Relaxed structures: Fm-3m Au(111) on P-3m1 Ba3MgNb2O9(0001)

8 cells of Au(111) on 2 of Ba3MgNb2O9(0001), with [10-1] along [2-1-10]; the film is strained by −0.9% and −0.9% in the plane and +1.3% along its normal. The learned potential PET-MAD placed the film on the substrate, for up to three pairs of terminations. DFT then relaxed up to 6 Å on each side of the interface, with the rest of the substrate held and the rest of the film rigid, and the same atoms of each slab alone.

The interface (Au40Ba18Mg6Nb12O54), relaxed in r2SCAN+rVV10:
130
Lattice="-2.8809 4.9899 0 -8.6427 -4.9899 0 0 0 46.08" pbc="T T F"
Mg -8.639 -4.986 6.846
O -8.653 -3.245 7.425
O -10.013 -0.865 7.429
O -4.381 4.116 7.436
Ba -5.623 -3.243 7.518
O -7.236 -0.857 7.626
Ba -3.035 1.574 7.614
O -4.289 -0.863 7.653
O -5.78 1.703 7.657
Nb -2.906 -1.678 8.543
Nb -8.599 -1.635 8.527
O -7.219 -2.531 9.823
O -8.677 0 9.824
Ba -5.766 -0.003 9.812
O -1.478 2.475 9.821
O -4.341 -2.504 9.868
O -2.85 0.026 9.857
O -4.285 2.508 9.859
Ba -11.519 0.001 10.015
Nb -5.748 -3.317 11.123
Nb -2.885 1.662 11.111
O -7.163 -4.136 12.17
Ba -8.643 -1.663 12.219
O -5.762 -1.708 12.17
Ba -2.881 -1.663 12.219
O -7.241 0.854 12.17
O -4.282 0.854 12.17
O -1.479 0.854 12.17
O -2.881 3.282 12.17
Mg -5.762 0 13.399
Mg 0 0 13.399
O -8.643 -3.282 14.628
Ba -5.762 -3.327 14.578
O -10.044 -0.854 14.628
O -7.241 -0.854 14.628
O -4.282 -0.854 14.628
O -1.479 -0.854 14.628
O -5.762 1.708 14.628
Ba -2.881 1.663 14.578
Nb -8.643 -1.663 15.667
Nb -2.881 -1.663 15.667
O -7.202 -2.495 16.935
O -4.321 -2.495 16.935
O -8.643 0 16.935
Ba -5.762 0 16.935
O -2.881 0 16.935
Ba 0 0 16.935
O -4.321 2.495 16.935
O -1.44 2.495 16.935
Nb -5.762 -3.327 18.202
Nb -2.881 1.663 18.202
O -7.163 -4.136 19.241
O -5.762 -1.708 19.241
O -7.241 0.854 19.241
O -4.282 0.854 19.241
O -1.479 0.854 19.241
O -2.881 3.282 19.241
Ba -8.643 -1.663 19.291
Ba -2.881 -1.663 19.291
Mg -5.762 0 20.471
Mg 0 0 20.471
O -8.643 -3.282 21.7
Ba -5.762 -3.327 21.65
O -10.044 -0.854 21.7
O -7.241 -0.854 21.7
O -4.282 -0.854 21.7
O -1.479 -0.854 21.7
O -5.762 1.708 21.7
Ba -2.881 1.663 21.65
Nb -8.651 -1.668 22.735
Nb -2.875 -1.66 22.75
Ba -5.752 0.002 23.907
O -10.073 -2.492 24.04
O -7.211 -2.498 24.034
O -8.653 -0.011 24.024
O -2.873 -0.016 24.015
O -7.181 2.503 24.007
O -4.325 2.508 24.02
Ba -2.887 4.981 24.096
Nb -8.667 1.639 25.324
Nb -2.857 1.669 25.357
Ba -5.683 3.365 26.238
Ba -8.713 -1.713 26.288
O -5.732 -1.702 26.304
O -7.21 0.834 26.276
O -4.314 0.827 26.29
O -1.507 0.838 26.345
O -9.993 0.869 26.363
O -2.887 3.241 26.368
Mg -5.768 -0.016 27.151
Au -10.071 0.745 29.101
Au -1.413 0.75 29.075
Au -2.858 3.253 29.071
Au -5.741 -1.768 29.349
Au -8.622 -1.751 29.439
Au -7.203 0.748 29.377
Au -4.27 0.751 29.357
Au -5.735 3.229 29.437
Au -2.777 1.61 31.63
Au -8.592 -3.442 31.666
Au -10.061 -0.895 31.669
Au -8.621 1.57 31.706
Au -4.234 4.095 31.652
Au -7.152 -0.915 31.752
Au -4.257 -0.902 31.753
Au -5.689 1.583 31.756
Au -10.019 -2.573 34.076
Au -7.138 -2.573 34.076
Au -11.459 -0.078 34.076
Au -8.578 -0.078 34.076
Au -5.698 -0.078 34.076
Au -2.817 -0.078 34.076
Au -7.138 2.417 34.076
Au -4.257 2.417 34.076
Au -8.577 -1.743 36.481
Au -5.696 -1.743 36.481
Au -10.017 0.752 36.481
Au -7.137 0.752 36.481
Au -4.256 0.752 36.481
Au -1.375 0.751 36.481
Au -5.696 3.247 36.481
Au -2.815 3.246 36.481
Au -8.575 -3.403 38.948
Au -10.015 -0.908 38.948
Au -7.135 -0.908 38.948
Au -4.254 -0.908 38.948
Au -8.575 1.587 38.948
Au -5.694 1.587 38.948
Au -2.813 1.587 38.948
Au -4.254 4.082 38.948

The strained slab of Fm-3m Au(111) alone (Au40), relaxed in r2SCAN+rVV10:
40
Lattice="-2.8809 4.9899 0 -8.6427 -4.9899 0 0 0 23.04" pbc="T T F"
Au -8.601 -1.796 6.746
Au -5.721 -1.796 6.746
Au -10.042 0.699 6.746
Au -7.161 0.699 6.746
Au -4.28 0.699 6.746
Au -1.399 0.699 6.746
Au -5.721 3.194 6.746
Au -2.84 3.194 6.746
Au -8.59 -3.452 9.151
Au -10.031 -0.957 9.151
Au -7.15 -0.957 9.151
Au -4.269 -0.957 9.151
Au -8.59 1.538 9.151
Au -5.709 1.538 9.151
Au -2.828 1.538 9.151
Au -4.269 4.033 9.151
Au -7.136 -2.613 11.52
Au -8.577 -0.118 11.52
Au -5.696 -0.118 11.52
Au -2.815 -0.118 11.52
Au -7.136 2.377 11.52
Au -4.255 2.377 11.52
Au -1.374 2.377 11.52
Au -2.815 4.872 11.52
Au -8.575 -1.783 13.926
Au -5.694 -1.783 13.926
Au -10.016 0.712 13.926
Au -7.135 0.712 13.926
Au -4.254 0.712 13.926
Au -1.373 0.712 13.926
Au -5.694 3.207 13.926
Au -2.813 3.207 13.926
Au -8.573 -3.443 16.392
Au -10.014 -0.948 16.392
Au -7.133 -0.948 16.392
Au -4.252 -0.948 16.392
Au -8.573 1.547 16.392
Au -5.692 1.547 16.392
Au -2.811 1.547 16.392
Au -4.252 4.042 16.392
